Relaxed surfaces of SrTeO4 (Pbcn)

Miller indices refer to the conventional cell with roughly a = 5.6 Å, b = 13.1 Å, c = 5.0 Å. A slab's termination, or an adsorbate's site, needn't be the most stable one. Unless it was free, the lattice is the bulk crystal's, which may come from another functional.

A (110) slab (32 O, 8 Sr and 8 Te atoms), relaxed in r2SCAN:
48
Lattice="5.0294 0 0 0 14.2931 0 0 0 24.4786" pbc="T T F"
O 3.206 3.902 7.908
O 4.338 11.049 7.908
Sr 4.018 6.113 8.384
Sr 3.526 13.26 8.384
O 0.381 2.31 8.523
O 2.133 9.456 8.523
O 2.876 1.273 8.829
O 4.668 8.419 8.829
O 1.778 6.751 9.192
O 0.736 13.898 9.192
Te 3.792 2.977 9.372
Te 3.752 10.123 9.372
Te 1.253 1.257 9.94
Te 1.262 8.404 9.94
O 4.372 4.545 10.238
O 3.172 11.692 10.238
O 2.186 2.944 10.533
O 0.328 10.091 10.533
O 4.654 1.852 10.843
O 2.89 8.998 10.843
O 1.916 0.394 11.436
Sr 1.499 5.201 11.439
O 0.598 7.541 11.436
Sr 1.016 12.348 11.439
Sr 3.531 1.382 13.039
O 3.113 6.189 13.043
Sr 4.013 8.529 13.039
O 4.431 13.336 13.043
O 0.375 4.732 13.636
O 2.139 11.878 13.636
O 2.843 3.639 13.945
O 4.701 10.786 13.945
O 0.658 2.038 14.241
O 1.857 9.185 14.241
Te 3.777 5.326 14.538
Te 3.768 12.472 14.538
Te 1.238 3.606 15.106
Te 1.277 10.753 15.106
O 4.293 6.979 15.287
O 3.251 14.125 15.287
O 2.153 5.31 15.649
O 0.361 12.457 15.649
O 4.648 4.274 15.955
O 2.896 11.42 15.955
Sr 1.011 0.47 16.095
Sr 1.503 7.616 16.095
O 1.823 2.681 16.57
O 0.692 9.828 16.57

A (221) slab (80 O, 20 Sr and 20 Te atoms), relaxed in r2SCAN:
120
Lattice="11.5128 0 0 -2.7244 14.0311 0 0 0 27.4634" pbc="T T F"
O -0.236 8.258 7.882
O 2.023 3.004 8.197
O -0.013 1.078 8.307
O 1.226 13.126 8.257
Sr -1.433 13.045 8.423
O 2.057 5.688 8.64
Sr -0.388 5.949 8.584
O -0.111 10.952 8.581
O 3.435 11.297 8.762
O 4.643 3.352 8.937
Te 1.681 11.575 9.172
Te 3.093 4.282 9.297
O 9.202 9.454 9.359
Te 0.895 2.106 9.509
O -0.375 3.653 9.455
Te -0.382 9.175 9.46
O 1.519 9.663 9.836
O 6.52 7.422 9.913
O 2.022 0.715 10.029
Sr 4.504 0.893 10.016
O 8.818 2.221 10.157
O 8.69 12.074 10.208
Sr 2.696 7.543 10.396
O -0.162 7.571 10.444
Sr 5.191 12.017 10.405
O 6.849 0.271 10.466
Sr 6.431 4.988 10.475
O 3.967 5.441 10.456
O 2.107 3.371 10.661
O 9.074 4.941 10.652
O 6.844 10.078 10.793
O 1.608 12.327 10.835
Te 8.771 10.408 11.05
Te 10.075 3.424 11.114
O -0.145 1.888 11.17
O -0.783 10.166 11.177
Te 7.916 1.274 11.601
O 6.502 2.735 11.609
Te 6.612 8.207 11.556
O 4.632 8.533 11.627
O 8.528 8.568 11.851
O 6.278 13.834 11.962
O -0.396 4.389 12.31
Sr 8.781 13.675 12.376
O 4.379 1.289 12.522
O 1.989 6.618 12.486
O 6.74 6.579 12.457
Sr 10.063 6.67 12.506
O 4.285 11.142 12.457
O 9.12 2.556 12.601
O 8.724 11.168 12.743
Sr 0.789 11.191 12.886
Sr 2.012 4.147 13.052
O -0.377 13.417 13.072
O 4.541 3.977 13.157
O 2.431 9.232 13.186
O 6.997 1.025 13.327
O 6.308 9.143 13.335
Te 4.385 9.512 13.339
Te 5.688 2.548 13.411
Te 3.539 0.391 14.052
O 2.231 1.915 14.136
Te 2.118 7.458 14.124
O 0.195 7.827 14.128
O 4.073 7.739 14.278
O 1.962 12.993 14.307
O 6.88 3.554 14.392
Sr 4.491 12.823 14.411
Sr 5.714 5.78 14.577
O 9.292 5.803 14.72
O 0.108 0.383 14.863
O 4.849 1.65 14.941
O 2.218 5.828 15.007
Sr 7.953 10.301 14.958
O -0.237 10.391 15.007
O 4.514 10.353 14.977
Sr 9.235 3.296 15.087
O 6.899 12.581 15.153
O 0.225 3.137 15.502
O 9.488 8.402 15.613
O 1.872 8.438 15.836
O 2.726 0.204 15.855
Te 1.312 1.666 15.862
Te -0.109 8.763 15.908
O 9.373 1.051 16.293
O 7.286 6.804 16.287
Te 7.941 13.547 16.35
Te 9.245 6.563 16.414
O 4.895 4.643 16.629
O -0.341 6.893 16.671
O 8.942 12.03 16.811
O 4.396 13.599 16.802
O 2.379 2.668 16.998
O 6.665 9.399 17.02
O 2.536 11.53 17.008
Sr 0.072 11.983 16.989
Sr 1.312 4.954 17.058
Sr 3.807 9.428 17.067
O 0.41 0.718 17.306
O 9.326 4.897 17.255
Sr 4.724 2.046 17.447
O 7.205 2.225 17.435
O 4.984 7.307 17.628
O -0.017 9.549 17.551
Te 8.333 0.833 17.955
Te 6.886 7.795 18.003
O 6.878 13.318 18.008
O 8.814 7.517 18.105
Te 3.41 12.689 18.167
Te 4.822 5.396 18.291
O 1.861 13.619 18.526
O 3.068 5.674 18.701
O 4.447 11.283 18.823
O 6.614 6.018 18.883
Sr 6.892 11.021 18.879
Sr 7.936 3.926 19.041
O 9.24 1.862 19.157
O 5.277 3.844 19.206
O 4.481 13.966 19.267
O 6.739 8.712 19.582

A (101) slab (48 O, 12 Sr and 12 Te atoms), relaxed in r2SCAN:
72
Lattice="7.5273 0 0 0 13.1502 0 0 0 27.2458" pbc="T T F"
O 2.386 2.445 7.976
O 4.869 0.963 8.249
O 5.929 4.548 8.39
O 1.127 6.561 8.735
Sr 7.02 2.149 8.909
O 5.903 7.222 9.023
Te 3.252 1.22 9.059
Te 7.126 5.664 9.234
Sr 2.948 4.556 9.267
O 1.406 0.499 9.374
O 1.173 10.848 9.455
O 0.568 4.194 9.896
O 3.511 12.651 10.092
O 3.634 2.384 10.425
O 4.072 8.83 10.488
Sr 1.574 8.661 10.58
Te 1.666 12.13 10.649
O 4.131 6.095 10.8
Te 5.426 7.636 10.867
O 6.858 6.213 11.074
Sr 5.152 11.021 11.082
O 6.66 8.964 11.236
O 6.967 2.02 11.337
O 7.316 12.413 11.31
O 2.37 10.898 11.868
O 1.852 0.415 12.082
O 2.51 4.459 12.245
Sr 0.016 4.284 12.544
Te 7.523 0.791 12.589
O 2.362 7.159 12.638
Te 3.797 5.715 12.712
O 5.078 7.262 12.778
Sr 3.59 2.229 12.885
O 5.075 4.42 13.029
O 5.636 0.568 13.189
O 5.152 11.033 13.505
O 0.627 2.117 13.741
O 0.143 12.582 14.056
O 0.705 8.731 14.217
Sr 2.19 10.922 14.361
O 0.702 5.889 14.468
Te 1.983 7.435 14.533
O 3.418 5.991 14.608
Sr 5.764 8.866 14.702
Te 5.784 12.36 14.657
O 3.269 8.691 15
O 3.928 12.735 15.163
O 3.41 2.252 15.378
O 5.991 0.737 15.936
O 6.339 11.13 15.908
O 6.646 4.186 16.01
Sr 0.627 2.129 16.163
O 6.448 6.937 16.172
Te 0.354 5.514 16.378
O 1.649 7.055 16.446
Te 4.114 1.021 16.597
Sr 4.206 4.489 16.666
O 1.708 4.321 16.758
O 2.146 10.766 16.821
O 2.269 0.499 17.154
O 5.212 8.956 17.35
O 4.607 2.303 17.79
O 4.374 12.651 17.871
Te 6.181 7.486 18.012
Sr 2.831 8.594 17.979
O 7.404 5.928 18.223
Te 2.527 11.93 18.187
Sr 6.287 11.002 18.337
O 4.653 6.589 18.51
O 7.378 8.603 18.856
O 0.91 12.187 18.997
O 3.394 10.705 19.269

A (021) slab (48 O, 12 Sr and 12 Te atoms), relaxed in r2SCAN:
72
Lattice="5.6004 0 0 0 16.5562 0 0 0 27.2866" pbc="T T F"
O 2.372 5.93 7.74
O 0.428 14.208 7.74
Sr 0.343 7.391 8.536
Sr 2.457 15.67 8.536
O 3.649 1.282 8.719
O 4.752 9.56 8.719
O 1.698 3.541 9.034
O 1.102 11.819 9.034
Te 2.812 5.16 9.333
Te 5.589 13.438 9.333
O 4.223 6.289 9.834
O 4.178 14.567 9.834
O 1.361 0.799 9.967
Te 2.661 2.126 10.004
O 1.439 9.077 9.967
Te 0.139 10.404 10.004
O 3.899 3.749 10.127
O 4.501 12.027 10.127
O 1.594 5.964 10.471
O 1.207 14.242 10.471
O 3.762 1.422 11.516
O 4.639 9.7 11.516
Sr 2.884 7.91 11.551
Sr 5.516 16.188 11.551
O 1.796 2.907 11.678
O 1.004 11.185 11.678
Sr 5.574 4.681 11.896
Sr 2.827 12.959 11.896
O 4.511 6.705 12.882
O 3.889 14.983 12.882
O 1.7 0.468 13.108
Te 2.85 2.132 13.139
O 1.1 8.747 13.108
Te 5.551 10.41 13.139
O 4.127 3.433 13.463
O 4.274 11.711 13.463
O 1.327 6.123 13.823
O 1.473 14.401 13.823
Te 0.05 7.424 14.148
Te 2.751 15.702 14.148
O 3.9 0.81 14.179
O 4.501 9.088 14.179
O 1.711 2.851 14.405
O 1.089 11.129 14.405
Sr 2.774 4.875 15.39
Sr 0.026 13.153 15.39
O 4.596 6.649 15.609
O 3.804 14.927 15.609
Sr 0.084 1.646 15.735
Sr 2.716 9.924 15.735
O 0.962 8.134 15.771
O 1.839 16.413 15.771
O 4.394 3.592 16.816
O 4.007 11.87 16.816
O 1.099 5.807 17.16
O 1.701 14.085 17.16
O 4.239 0.479 17.32
Te 5.461 7.43 17.283
O 4.161 8.757 17.32
Te 2.94 15.708 17.283
O 1.423 3.267 17.453
O 1.378 11.545 17.453
Te 0.012 4.397 17.954
Te 2.789 12.675 17.954
O 4.498 6.015 18.253
O 3.902 14.293 18.253
O 0.849 8.274 18.568
O 1.951 16.552 18.568
Sr 3.143 2.165 18.751
Sr 5.257 10.443 18.751
O 5.173 3.626 19.547
O 3.228 11.905 19.547
